Relaxed point defects in HgMgSe2 (I-42d)

Each is one defect in a periodic cell, named by the atoms that it adds and removes. Nearby atoms may have rearranged, and its site needn't be the most stable one. Unless it was free, the lattice is the bulk crystal's, which may come from another functional.

One Se vacancy (Hg16Mg16Se31), relaxed in r2SCAN+rVV10:
63
Lattice="-12.0206 0 0 0 -12.0206 0 18.031 18.031 12.1474" pbc="T T T"
Hg -6.069 -6.038 0.032
Mg -3.042 -3.035 0.044
Hg -6.017 0.013 0.035
Mg -9.086 -8.95 0.097
Mg -2.969 -8.94 0.105
Hg -0.289 -6.067 0.101
Mg -9.036 -2.986 0.053
Se 1.586 -4.579 1.464
Se -4.406 1.502 1.537
Se -7.613 -7.544 1.61
Se -4.427 -4.56 1.562
Se -1.591 -1.578 1.608
Se -7.675 -1.427 1.575
Se -1.402 -7.746 1.71
Hg 0.975 2.208 2.282
Mg -2.917 -6.113 3.005
Mg 2.942 -6.03 3.105
Hg 0.143 -3.123 3.084
Hg -6.013 -2.996 3.057
Mg -2.945 0.058 3.088
Mg 2.978 0.071 3.138
Hg -5.956 2.972 3.122
Se -1.248 1.466 4.344
Se 1.348 4.499 4.397
Se -4.515 -1.364 4.55
Se -1.511 -4.598 4.558
Se 4.492 -4.591 4.574
Se 1.489 -1.392 4.593
Se 4.461 1.479 4.631
Se -4.454 4.591 4.594
Hg -2.782 2.909 5.885
Hg -2.964 -2.936 6.043
Hg 2.896 3.239 6.034
Mg 0.031 5.96 6.019
Mg -0.053 0.048 6.083
Mg 6.002 0.037 6.099
Mg 6.022 6.007 6.077
Hg 3.043 9.046 6.125
Se 7.511 1.545 7.529
Se 1.405 1.558 7.579
Se 4.614 4.52 7.633
Se 10.626 4.496 7.59
Se 1.352 7.545 7.588
Se 7.423 7.564 7.559
Se 10.605 10.543 7.646
Se 4.604 10.558 7.649
Hg 9.057 6.075 9.002
Mg 6.082 2.983 9.091
Mg 12.013 3.002 9.149
Hg 2.936 6.024 9.055
Mg 6.051 9.037 9.129
Hg 2.931 12.075 9.111
Mg 11.976 9.014 9.194
Hg 8.947 12.021 9.155
Se 7.554 4.466 10.619
Se 4.458 7.661 10.617
Se 4.507 13.653 10.625
Se 13.518 4.434 10.668
Se 10.42 7.619 10.729
Se 13.531 10.431 10.675
Se 7.452 10.456 10.719
Se 10.492 13.625 10.672
Hg 5.626 5.711 11.862
